Relaxed point defects in RaLu2Se4 (Pnma)

Each is one defect in a periodic cell, named by the atoms that it adds and removes. Nearby atoms may have rearranged, and its site needn't be the most stable one. Unless it was free, the lattice is the bulk crystal's, which may come from another functional.

Ra in place of one Se atom (Lu24Ra13Se47, charge +3, atomic moments summing to 0.3 μB), relaxed in r2SCAN:
84
Lattice="0 -12.4385 0 -12.8555 0 0 0 0 -15.0345" pbc="T T T"
Se -4.413 -11.404 -14.817
Se -4.896 -7.275 -14.673
Se -4.894 -3.094 -14.673
Ra -10.126 -11.402 -14.086
Se -1.266 -7.069 -13.974
Se -1.267 -3.3 -13.975
Se -0.853 -11.404 -13.776
Lu -6.714 -11.407 -13.623
Lu -7.43 -7.253 -13.532
Lu -7.429 -3.118 -13.531
Lu -12.069 -5.183 -13.396
Lu -12.443 -8.932 -13.295
Lu -12.444 -1.434 -13.297
Se -10.261 -7.337 -12.769
Se -10.261 -3.029 -12.769
Ra -3.349 -9.29 -12.427
Ra -3.494 -5.185 -12.432
Ra -3.348 -1.079 -12.426
Se -6.775 -9.371 -11.786
Se -6.834 -5.185 -11.758
Se -6.77 -1.002 -11.785
Se -0.343 -5.184 -10.782
Se -0.363 -9.313 -10.711
Se -0.361 -1.053 -10.712
Ra -9.805 -5.184 -9.966
Ra -9.803 -9.316 -9.903
Ra -9.803 -1.051 -9.901
Se -3.808 -11.406 -9.793
Se -3.816 -7.254 -9.751
Se -3.814 -3.116 -9.753
Lu -5.639 -9.329 -9.094
Lu -5.668 -5.185 -9.096
Lu -5.639 -1.044 -9.094
Lu -1.038 -7.226 -8.964
Lu -1.037 -3.141 -8.966
Lu -1.063 -11.404 -8.948
Se -7.493 -11.404 -8.668
Se -7.506 -7.262 -8.654
Se -7.507 -3.107 -8.653
Se -11.344 -11.404 -7.847
Se -11.327 -7.25 -7.838
Se -11.327 -3.119 -7.838
Se -1.565 -9.322 -7.148
Se -1.545 -5.183 -7.129
Se -1.564 -1.046 -7.148
Se -5.375 -9.321 -6.367
Se -5.392 -5.184 -6.368
Se -5.374 -1.047 -6.367
Lu -11.863 -9.334 -6.01
Lu -11.82 -5.186 -5.993
Lu -11.862 -1.036 -6.01
Lu -7.193 -11.404 -5.938
Lu -7.242 -7.247 -5.901
Lu -7.241 -3.121 -5.9
Se -9.07 -9.325 -5.28
Se -9.07 -1.042 -5.279
Se -9.069 -5.183 -5.178
Ra -3.078 -11.404 -5.041
Ra -3.103 -7.251 -5.048
Ra -3.103 -3.117 -5.048
Se -12.523 -11.405 -4.205
Se -12.509 -7.27 -4.236
Se -12.508 -3.1 -4.236
Se -6.063 -11.405 -3.261
Se -6.115 -7.256 -3.244
Se -6.116 -3.114 -3.242
Ra -9.463 -11.402 -2.758
Ra -9.493 -7.277 -2.476
Ra -9.494 -3.088 -2.475
Se -2.578 -9.32 -2.32
Se -2.646 -5.186 -2.306
Se -2.578 -1.052 -2.318
Lu -0.792 -7.216 -1.7
Lu -0.792 -3.161 -1.702
Lu -0.801 -11.407 -1.584
Lu -5.305 -9.291 -1.579
Lu -5.305 -1.078 -1.577
Lu -5.417 -5.185 -1.477
Se -11.782 -5.186 -1.108
Se -11.777 -9.32 -0.991
Se -11.776 -1.051 -0.992
Se -7.857 -9.459 -0.31
Se -7.992 -5.185 -0.326
Se -7.859 -0.912 -0.31

Lu in place of one Se atom (Lu25Ra12Se47, charge +1), loosely relaxed in r2SCAN:
84
Lattice="0 -12.4385 0 -12.8555 0 0 0 0 -15.0345" pbc="T T T"
Lu -10.143 -11.417 -14.678
Se -4.724 -11.408 -14.722
Se -4.942 -7.29 -14.676
Se -4.941 -3.085 -14.68
Se -1.143 -7.202 -13.908
Se -1.141 -3.175 -13.91
Se -0.978 -11.409 -13.849
Lu -7.482 -7.248 -13.523
Lu -7.48 -3.118 -13.52
Lu -7.089 -11.405 -13.409
Lu -12.07 -5.191 -13.401
Lu -12.252 -9.154 -13.254
Lu -12.256 -1.226 -13.25
Se -10.248 -7.269 -12.724
Se -10.253 -3.104 -12.725
Ra -3.35 -9.322 -12.491
Ra -3.421 -5.19 -12.52
Ra -3.351 -1.055 -12.493
Se -6.801 -5.184 -11.766
Se -6.721 -9.268 -11.734
Se -6.721 -1.099 -11.73
Se -0.351 -5.183 -10.759
Se -0.346 -9.331 -10.691
Se -0.35 -1.037 -10.694
Ra -9.762 -9.349 -10.024
Ra -9.791 -5.18 -9.992
Ra -9.763 -1.008 -10.029
Se -3.786 -11.403 -9.791
Se -3.784 -7.242 -9.779
Se -3.785 -3.127 -9.783
Lu -5.601 -9.31 -9.107
Lu -5.644 -5.183 -9.118
Lu -5.598 -1.059 -9.107
Lu -1.029 -7.225 -8.963
Lu -1.028 -3.14 -8.964
Lu -1.051 -11.404 -8.941
Se -7.458 -11.404 -8.685
Se -7.492 -7.259 -8.641
Se -7.491 -3.105 -8.637
Se -11.324 -11.4 -7.859
Se -11.309 -3.113 -7.85
Se -11.308 -7.252 -7.848
Se -1.566 -9.321 -7.132
Se -1.537 -5.181 -7.107
Se -1.567 -1.046 -7.13
Se -5.36 -9.319 -6.366
Se -5.356 -5.184 -6.368
Se -5.357 -1.045 -6.366
Lu -7.176 -11.403 -5.973
Lu -11.861 -9.315 -6.032
Lu -11.816 -5.179 -5.986
Lu -11.862 -1.046 -6.035
Lu -7.22 -7.233 -5.892
Lu -7.217 -3.132 -5.889
Se -9.056 -9.307 -5.341
Se -9.057 -1.059 -5.341
Se -9.061 -5.18 -5.177
Ra -3.082 -11.402 -4.98
Ra -3.088 -7.258 -4.979
Ra -3.086 -3.109 -4.981
Se -12.53 -11.402 -4.239
Se -12.502 -7.278 -4.213
Se -12.501 -3.086 -4.213
Se -6.102 -11.404 -3.268
Se -6.123 -7.285 -3.232
Se -6.119 -3.098 -3.226
Ra -9.467 -11.399 -2.924
Ra -9.498 -7.281 -2.465
Ra -9.497 -3.079 -2.464
Se -2.615 -9.321 -2.251
Se -2.632 -5.187 -2.251
Se -2.615 -1.048 -2.259
Lu -0.783 -11.41 -1.587
Lu -0.774 -7.241 -1.621
Lu -0.781 -3.134 -1.621
Lu -5.388 -9.348 -1.498
Lu -5.442 -5.194 -1.469
Lu -5.392 -1.025 -1.502
Se -11.767 -5.183 -1.115
Se -11.7 -9.398 -0.991
Se -11.699 -0.976 -0.993
Se -8.031 -9.486 -0.265
Se -8.008 -5.183 -0.332
Se -8.024 -0.892 -0.274

Lu in place of one Se atom (Lu25Ra12Se47, charge +3), loosely relaxed in r2SCAN:
84
Lattice="0 -12.4385 0 -12.8555 0 0 0 0 -15.0345" pbc="T T T"
Lu -10.158 -11.404 -14.798
Se -4.683 -11.405 -14.717
Se -4.955 -7.295 -14.675
Se -4.954 -3.076 -14.676
Se -1.115 -7.212 -13.925
Se -1.114 -3.157 -13.926
Se -0.982 -11.405 -13.848
Lu -7.48 -7.236 -13.491
Lu -7.479 -3.132 -13.491
Lu -7.005 -11.408 -13.416
Lu -12.06 -5.185 -13.37
Lu -12.251 -9.168 -13.221
Lu -12.25 -1.202 -13.222
Se -10.246 -7.292 -12.715
Se -10.247 -3.078 -12.713
Ra -3.334 -9.303 -12.476
Ra -3.414 -5.185 -12.521
Ra -3.333 -1.068 -12.475
Se -6.795 -5.185 -11.76
Se -6.728 -9.287 -11.739
Se -6.724 -1.085 -11.735
Se -0.345 -5.184 -10.765
Se -0.329 -9.337 -10.684
Se -0.331 -1.032 -10.687
Ra -9.763 -9.34 -9.952
Ra -9.789 -5.183 -9.954
Ra -9.762 -1.029 -9.949
Se -3.782 -11.404 -9.806
Se -3.78 -7.239 -9.789
Se -3.779 -3.13 -9.788
Lu -5.585 -9.308 -9.101
Lu -5.63 -5.185 -9.109
Lu -5.583 -1.061 -9.1
Lu -1.029 -7.222 -8.963
Lu -1.027 -3.145 -8.964
Lu -1.056 -11.405 -8.936
Se -7.445 -11.405 -8.701
Se -7.478 -7.258 -8.647
Se -7.477 -3.109 -8.647
Se -11.334 -11.404 -7.843
Se -11.317 -7.249 -7.832
Se -11.318 -3.12 -7.831
Se -1.573 -9.317 -7.141
Se -1.537 -5.183 -7.108
Se -1.573 -1.053 -7.138
Se -5.361 -9.317 -6.362
Se -5.366 -5.183 -6.36
Se -5.359 -1.051 -6.363
Lu -7.169 -11.405 -5.998
Lu -11.877 -9.323 -6.027
Lu -11.822 -5.186 -5.971
Lu -11.877 -1.046 -6.026
Lu -7.226 -7.234 -5.902
Lu -7.225 -3.131 -5.9
Se -9.061 -9.303 -5.373
Se -9.063 -1.063 -5.369
Se -9.063 -5.182 -5.173
Ra -3.083 -11.404 -5.021
Ra -3.094 -7.255 -5.007
Ra -3.094 -3.113 -5.008
Se -12.548 -11.403 -4.222
Se -12.509 -7.287 -4.2
Se -12.507 -3.083 -4.199
Se -6.085 -11.406 -3.265
Se -6.137 -7.279 -3.222
Se -6.135 -3.092 -3.22
Ra -9.436 -11.4 -3.008
Ra -9.496 -7.279 -2.485
Ra -9.495 -3.085 -2.485
Se -2.617 -9.315 -2.254
Se -2.617 -1.057 -2.254
Se -2.652 -5.186 -2.241
Lu -0.852 -11.406 -1.601
Lu -0.804 -7.209 -1.646
Lu -0.803 -3.163 -1.647
Lu -5.38 -9.332 -1.519
Lu -5.465 -5.186 -1.462
Lu -5.378 -1.039 -1.519
Se -11.782 -5.185 -1.1
Se -11.698 -9.433 -1.001
Se -11.696 -0.938 -1.002
Se -8.027 -5.184 -0.318
Se -8.04 -9.525 -0.25
Se -8.041 -0.846 -0.249

Lu in place of one Se atom (Lu25Ra12Se47, charge +5), loosely relaxed in r2SCAN:
84
Lattice="0 -12.4385 0 -12.8555 0 0 0 0 -15.0345" pbc="T T T"
Se -4.851 -11.404 -14.709
Se -4.869 -7.242 -14.718
Se -4.871 -3.125 -14.718
Se -1.093 -11.404 -13.768
Se -1.07 -7.273 -13.839
Se -1.069 -3.095 -13.842
Lu -7.412 -11.404 -13.578
Lu -7.415 -7.236 -13.566
Lu -7.416 -3.13 -13.566
Lu -12.063 -9.326 -13.474
Lu -12.06 -1.042 -13.473
Lu -12.07 -5.184 -13.422
Se -10.217 -7.253 -12.858
Se -10.217 -3.118 -12.858
Se -10.213 -11.403 -12.839
Ra -3.393 -9.309 -12.577
Ra -3.36 -5.183 -12.566
Ra -3.393 -1.063 -12.577
Se -6.774 -9.341 -11.771
Se -6.752 -5.182 -11.787
Se -6.774 -1.025 -11.77
Se -0.301 -5.184 -10.781
Se -0.277 -9.406 -10.728
Se -0.28 -0.961 -10.728
Ra -9.754 -9.227 -10.272
Ra -9.756 -1.143 -10.271
Ra -9.758 -5.184 -10.105
Se -4.004 -11.404 -9.845
Se -3.804 -7.266 -9.804
Se -3.804 -3.103 -9.803
Lu -1.39 -11.404 -9.174
Lu -5.684 -9.198 -9.19
Lu -5.658 -5.185 -9.192
Lu -5.684 -1.17 -9.192
Lu -1.037 -7.239 -9.075
Lu -1.037 -3.129 -9.077
Se -7.539 -7.24 -8.643
Se -7.537 -3.129 -8.64
Se -7.924 -11.404 -8.417
Se -11.273 -7.297 -7.908
Se -11.272 -3.073 -7.907
Se -1.5 -9.369 -7.219
Se -1.516 -5.185 -7.212
Se -1.502 -1.001 -7.22
Lu -9.94 -11.399 -6.587
Se -5.305 -9.305 -6.453
Se -5.298 -1.067 -6.457
Se -5.348 -5.183 -6.437
Lu -11.804 -5.185 -6.109
Lu -12.058 -8.856 -5.895
Lu -7.177 -7.18 -5.899
Lu -7.178 -3.188 -5.897
Lu -12.061 -1.51 -5.895
Lu -6.809 -11.411 -5.757
Se -9.069 -1.029 -5.254
Se -9.074 -9.331 -5.249
Se -9.066 -5.182 -5.224
Ra -2.985 -11.406 -5.003
Ra -3.121 -7.217 -5.012
Ra -3.117 -3.15 -5.013
Se -12.134 -11.401 -4.92
Se -12.611 -7.037 -4.166
Se -12.61 -3.333 -4.17
Se -6.151 -7.284 -3.284
Se -6.148 -3.086 -3.283
Se -6.075 -11.403 -3.208
Ra -9.545 -7.232 -2.393
Ra -9.544 -3.13 -2.397
Se -2.635 -1.028 -2.35
Ra -9.515 -11.405 -2.344
Se -2.634 -9.338 -2.349
Se -2.699 -5.185 -2.276
Lu -5.399 -9.301 -1.478
Lu -0.905 -7.235 -1.525
Lu -5.45 -5.185 -1.531
Lu -0.905 -3.132 -1.529
Lu -5.398 -1.067 -1.48
Lu -0.98 -11.404 -1.377
Se -11.912 -9.382 -1.227
Se -11.911 -0.987 -1.225
Se -11.869 -5.182 -1.112
Se -7.985 -5.183 -0.35
Se -7.963 -9.32 -0.346
Se -7.96 -1.048 -0.348

Lu in place of one Se atom (Lu25Ra12Se47, charge -1), relaxed in r2SCAN:
84
Lattice="0 -12.4385 0 -12.8555 0 0 0 0 -15.0345" pbc="T T T"
Se -4.918 -11.402 -14.699
Se -4.915 -7.29 -14.708
Se -4.914 -3.087 -14.708
Se -1.063 -11.402 -13.888
Se -1.041 -7.273 -13.892
Se -1.041 -3.096 -13.888
Lu -7.527 -11.373 -13.692
Lu -7.478 -7.243 -13.583
Lu -7.483 -3.151 -13.602
Lu -12.039 -9.342 -13.4
Lu -12.038 -5.182 -13.411
Lu -12.035 -1.018 -13.406
Se -10.212 -11.395 -12.683
Se -10.214 -7.259 -12.732
Ra -3.328 -5.194 -12.674
Se -10.214 -3.102 -12.735
Ra -3.349 -9.327 -12.57
Ra -3.347 -1.05 -12.559
Se -6.766 -9.272 -11.808
Se -6.756 -5.172 -11.802
Se -6.776 -1.089 -11.829
Se -0.346 -9.344 -10.769
Se -0.276 -5.186 -10.786
Se -0.335 -1.021 -10.772
Lu -6.727 -11.439 -10.226
Ra -9.749 -5.164 -10.013
Se -3.662 -3.242 -9.962
Ra -9.792 -9.252 -9.931
Se -3.678 -7.115 -9.913
Ra -9.801 -1.092 -9.944
Se -3.97 -11.429 -9.765
Lu -5.608 -5.167 -9.179
Lu -1.022 -11.406 -9.007
Lu -0.967 -7.235 -9.022
Lu -0.978 -3.131 -9.028
Lu -5.376 -8.965 -8.877
Lu -5.274 -1.406 -8.745
Se -7.454 -7.189 -8.635
Se -7.428 -3.118 -8.619
Se -11.334 -11.402 -7.869
Se -11.306 -7.234 -7.831
Se -11.306 -3.115 -7.837
Se -1.614 -9.321 -7.2
Se -1.563 -5.18 -7.172
Se -1.631 -1.049 -7.199
Se -5.336 -5.182 -6.393
Lu -7.302 -11.42 -6.16
Se -5.398 -9.339 -6.239
Se -5.381 -1.051 -6.132
Lu -11.888 -9.32 -6.029
Lu -11.88 -5.172 -6.015
Lu -11.895 -1.037 -6.03
Lu -7.241 -7.217 -5.873
Lu -7.241 -3.15 -5.856
Se -9.092 -9.33 -5.334
Se -9.099 -1.039 -5.319
Se -9.095 -5.182 -5.228
Ra -3.083 -11.395 -4.97
Ra -3.084 -7.242 -4.988
Ra -3.068 -3.135 -4.962
Se -12.564 -11.398 -4.266
Se -12.562 -7.256 -4.254
Se -12.556 -3.099 -4.248
Se -6.171 -11.401 -3.324
Se -6.128 -7.243 -3.263
Se -6.138 -3.141 -3.242
Ra -9.515 -11.399 -2.584
Ra -9.545 -7.263 -2.525
Ra -9.544 -3.105 -2.513
Se -2.657 -9.332 -2.265
Se -2.658 -1.036 -2.261
Se -2.654 -5.189 -2.238
Lu -0.806 -11.404 -1.601
Lu -0.803 -7.272 -1.602
Lu -0.804 -3.101 -1.595
Lu -5.455 -9.354 -1.533
Lu -5.441 -5.193 -1.485
Lu -5.458 -1.013 -1.53
Se -11.801 -9.342 -1.126
Se -11.81 -5.184 -1.135
Se -11.8 -1.024 -1.129
Se -8.027 -9.309 -0.414
Se -8.024 -5.19 -0.387
Se -8.026 -1.042 -0.395

Lu in place of one Se atom (Lu25Ra12Se47, charge +2, atomic moments summing to 0.5 μB), loosely relaxed in r2SCAN:
84
Lattice="0 -12.4385 0 -12.8555 0 0 0 0 -15.0345" pbc="T T T"
Se -4.695 -11.404 -14.737
Se -4.943 -7.284 -14.682
Se -4.943 -3.088 -14.681
Lu -10.093 -11.428 -14.616
Se -1.15 -7.177 -13.93
Se -1.149 -3.192 -13.934
Se -1.014 -11.401 -13.844
Lu -7.484 -7.246 -13.522
Lu -7.482 -3.131 -13.514
Lu -7.043 -11.395 -13.381
Lu -12.066 -5.182 -13.379
Lu -12.284 -9.151 -13.255
Lu -12.277 -1.21 -13.263
Se -10.249 -7.277 -12.722
Se -10.248 -3.092 -12.719
Ra -3.351 -9.3 -12.492
Ra -3.424 -5.186 -12.518
Ra -3.349 -1.07 -12.494
Se -6.795 -5.188 -11.767
Se -6.723 -9.255 -11.728
Se -6.728 -1.106 -11.73
Se -0.35 -5.185 -10.766
Se -0.341 -9.334 -10.692
Se -0.34 -1.032 -10.695
Ra -9.764 -9.324 -9.985
Ra -9.789 -5.183 -9.98
Ra -9.765 -1.042 -9.98
Se -3.79 -11.403 -9.804
Se -3.784 -7.237 -9.781
Se -3.784 -3.13 -9.784
Lu -5.597 -9.307 -9.098
Lu -5.642 -5.184 -9.117
Lu -5.596 -1.058 -9.101
Lu -1.031 -7.225 -8.965
Lu -1.029 -3.141 -8.966
Lu -1.056 -11.405 -8.937
Se -7.462 -11.402 -8.695
Se -7.492 -7.257 -8.643
Se -7.491 -3.11 -8.644
Se -11.322 -11.403 -7.858
Se -11.31 -7.249 -7.844
Se -11.312 -3.119 -7.842
Se -1.571 -9.313 -7.133
Se -1.535 -5.184 -7.107
Se -1.57 -1.055 -7.132
Se -5.356 -9.317 -6.359
Se -5.355 -5.184 -6.368
Se -5.355 -1.052 -6.362
Lu -7.175 -11.405 -5.98
Lu -11.862 -9.322 -6.03
Lu -11.815 -5.187 -5.98
Lu -11.861 -1.046 -6.027
Lu -7.22 -7.232 -5.897
Lu -7.22 -3.135 -5.895
Se -9.059 -9.306 -5.339
Se -9.058 -1.06 -5.332
Se -9.062 -5.183 -5.175
Ra -3.075 -11.402 -5.006
Ra -3.088 -7.251 -4.996
Ra -3.087 -3.118 -4.994
Se -12.533 -11.401 -4.235
Se -12.501 -7.281 -4.21
Se -12.5 -3.092 -4.212
Se -6.088 -11.407 -3.275
Se -6.123 -7.275 -3.236
Se -6.124 -3.098 -3.233
Ra -9.449 -11.394 -2.913
Ra -9.497 -7.281 -2.475
Ra -9.5 -3.086 -2.473
Se -2.61 -9.316 -2.262
Se -2.612 -1.054 -2.262
Se -2.63 -5.189 -2.247
Lu -0.811 -11.406 -1.593
Lu -0.785 -7.235 -1.635
Lu -0.788 -3.141 -1.635
Lu -5.399 -9.345 -1.505
Lu -5.439 -5.189 -1.484
Lu -5.398 -1.027 -1.504
Se -11.775 -5.187 -1.105
Se -11.691 -9.434 -0.989
Se -11.702 -0.94 -1.004
Se -8.02 -9.493 -0.278
Se -8.011 -5.186 -0.34
Se -8.021 -0.887 -0.274

Lu in place of one Se atom (Lu25Ra12Se47, charge +4, atomic moments summing to 0.3 μB), loosely relaxed in r2SCAN:
84
Lattice="0 -12.4385 0 -12.8555 0 0 0 0 -15.0345" pbc="T T T"
Se -4.868 -11.403 -14.689
Se -4.879 -7.248 -14.701
Se -4.88 -3.12 -14.702
Se -1.074 -7.27 -13.866
Se -1.073 -3.096 -13.866
Se -1.087 -11.403 -13.816
Lu -7.434 -11.403 -13.563
Lu -7.431 -7.248 -13.552
Lu -7.432 -3.119 -13.552
Lu -12.061 -9.319 -13.458
Lu -12.06 -1.047 -13.46
Lu -12.071 -5.184 -13.426
Se -10.227 -11.404 -12.828
Se -10.221 -7.255 -12.824
Se -10.221 -3.113 -12.825
Ra -3.388 -9.318 -12.555
Ra -3.362 -5.184 -12.563
Ra -3.388 -1.053 -12.555
Se -6.788 -9.348 -11.761
Se -6.76 -5.183 -11.786
Se -6.788 -1.019 -11.759
Se -0.317 -9.371 -10.763
Se -0.322 -5.182 -10.794
Se -0.316 -0.995 -10.762
Ra -9.804 -9.284 -10.199
Ra -9.805 -1.087 -10.201
Ra -9.762 -5.183 -10.096
Se -3.913 -11.403 -9.803
Se -3.816 -7.264 -9.806
Se -3.817 -3.106 -9.805
Lu -5.679 -9.242 -9.177
Lu -5.666 -5.185 -9.186
Lu -5.678 -1.126 -9.178
Lu -1.243 -11.403 -9.129
Lu -1.049 -7.232 -9.076
Lu -1.05 -3.133 -9.076
Se -7.535 -7.253 -8.647
Se -7.532 -3.114 -8.645
Se -7.778 -11.405 -8.437
Se -11.294 -7.262 -7.923
Se -11.295 -3.105 -7.921
Se -1.54 -9.344 -7.22
Se -1.542 -5.183 -7.21
Se -1.538 -1.022 -7.217
Lu -9.947 -11.4 -6.7
Se -5.301 -9.3 -6.431
Se -5.346 -5.183 -6.432
Se -5.296 -1.069 -6.433
Lu -11.826 -5.186 -6.107
Lu -12.056 -8.924 -5.956
Lu -12.057 -1.447 -5.951
Lu -7.18 -7.182 -5.905
Lu -7.18 -3.184 -5.903
Lu -6.829 -11.407 -5.747
Se -9.064 -9.322 -5.302
Se -9.065 -1.043 -5.302
Se -9.073 -5.182 -5.229
Ra -2.965 -11.404 -5.01
Ra -3.112 -7.22 -5.009
Ra -3.112 -3.148 -5.01
Se -12.116 -11.405 -4.804
Se -12.594 -7.089 -4.199
Se -12.598 -3.286 -4.199
Se -6.145 -7.28 -3.274
Se -6.144 -3.09 -3.272
Se -6.07 -11.404 -3.198
Ra -9.51 -11.403 -2.384
Ra -9.539 -7.24 -2.419
Ra -9.537 -3.125 -2.419
Se -2.636 -9.338 -2.34
Se -2.702 -5.184 -2.272
Se -2.638 -1.03 -2.341
Lu -0.891 -7.236 -1.552
Lu -0.891 -3.131 -1.552
Lu -5.402 -9.304 -1.465
Lu -5.457 -5.186 -1.511
Lu -5.402 -1.064 -1.465
Lu -0.943 -11.405 -1.435
Se -11.895 -9.372 -1.209
Se -11.893 -0.998 -1.209
Se -11.856 -5.182 -1.126
Se -7.972 -9.323 -0.347
Se -7.999 -5.184 -0.342
Se -7.971 -1.045 -0.348

Lu in place of one Ra atom (Lu25Ra11Se48, charge +1), relaxed in r2SCAN:
84
Lattice="0 -12.4385 0 -12.8555 0 0 0 0 -15.0345" pbc="T T T"
Se -4.9 -11.403 -14.681
Se -4.89 -7.251 -14.69
Se -4.89 -3.113 -14.692
Se -1.04 -11.402 -13.935
Se -1.043 -7.245 -13.883
Se -1.044 -3.116 -13.883
Lu -7.463 -11.401 -13.569
Lu -12.04 -9.331 -13.457
Lu -7.439 -7.236 -13.541
Lu -7.439 -3.128 -13.54
Lu -12.04 -1.029 -13.457
Lu -12.045 -5.177 -13.419
Se -10.218 -11.402 -12.726
Se -10.21 -7.249 -12.732
Se -10.209 -3.111 -12.732
Ra -3.32 -9.326 -12.613
Ra -3.352 -5.182 -12.565
Ra -3.321 -1.041 -12.611
Se -6.733 -9.34 -11.792
Se -6.733 -1.022 -11.79
Se -6.761 -5.181 -11.742
Se -0.319 -9.289 -10.795
Se -0.348 -5.181 -10.754
Se -0.321 -1.078 -10.796
Ra -9.769 -9.309 -10.025
Ra -9.802 -5.182 -9.99
Ra -9.77 -1.056 -10.025
Se -3.805 -7.276 -9.815
Se -3.807 -3.091 -9.813
Se -3.767 -11.404 -9.624
Lu -5.738 -9.253 -9.213
Lu -5.737 -1.113 -9.213
Lu -0.761 -11.402 -9.13
Lu -5.618 -5.184 -9.124
Lu -1.045 -7.232 -9.013
Lu -1.046 -3.132 -9.013
Se -7.489 -11.403 -8.64
Se -7.504 -7.239 -8.598
Se -7.503 -3.126 -8.599
Se -11.218 -11.402 -7.853
Se -11.36 -7.279 -7.851
Se -11.363 -3.086 -7.851
Se -1.541 -9.448 -7.168
Se -1.594 -5.182 -7.15
Se -1.542 -0.92 -7.167
Lu -3.479 -11.403 -6.912
Se -5.309 -9.411 -6.415
Se -5.332 -5.184 -6.364
Se -5.311 -0.954 -6.414
Lu -11.798 -9.349 -5.962
Lu -11.889 -5.184 -6.015
Lu -11.798 -1.016 -5.961
Lu -7.272 -11.401 -5.835
Lu -7.221 -7.204 -5.843
Lu -7.221 -3.162 -5.846
Se -9.041 -9.297 -5.233
Se -9.073 -5.183 -5.244
Se -9.042 -1.066 -5.234
Ra -3.058 -2.991 -4.951
Ra -3.057 -7.375 -4.95
Se -12.48 -11.401 -4.264
Se -12.533 -7.268 -4.261
Se -12.533 -3.099 -4.261
Se -6.158 -11.402 -3.259
Se -6.105 -7.268 -3.269
Se -6.106 -3.101 -3.269
Ra -9.524 -11.4 -2.459
Ra -9.529 -7.256 -2.463
Ra -9.529 -3.105 -2.464
Se -2.638 -5.182 -2.303
Se -2.655 -9.302 -2.204
Se -2.656 -1.063 -2.207
Lu -0.878 -11.403 -1.722
Lu -0.817 -7.272 -1.602
Lu -0.818 -3.094 -1.602
Lu -5.41 -9.355 -1.52
Lu -5.392 -5.182 -1.503
Lu -5.41 -1.01 -1.522
Se -11.811 -9.333 -1.15
Se -11.806 -5.182 -1.127
Se -11.811 -1.033 -1.15
Se -7.967 -5.181 -0.351
Se -7.979 -9.313 -0.33
Se -7.978 -1.051 -0.33
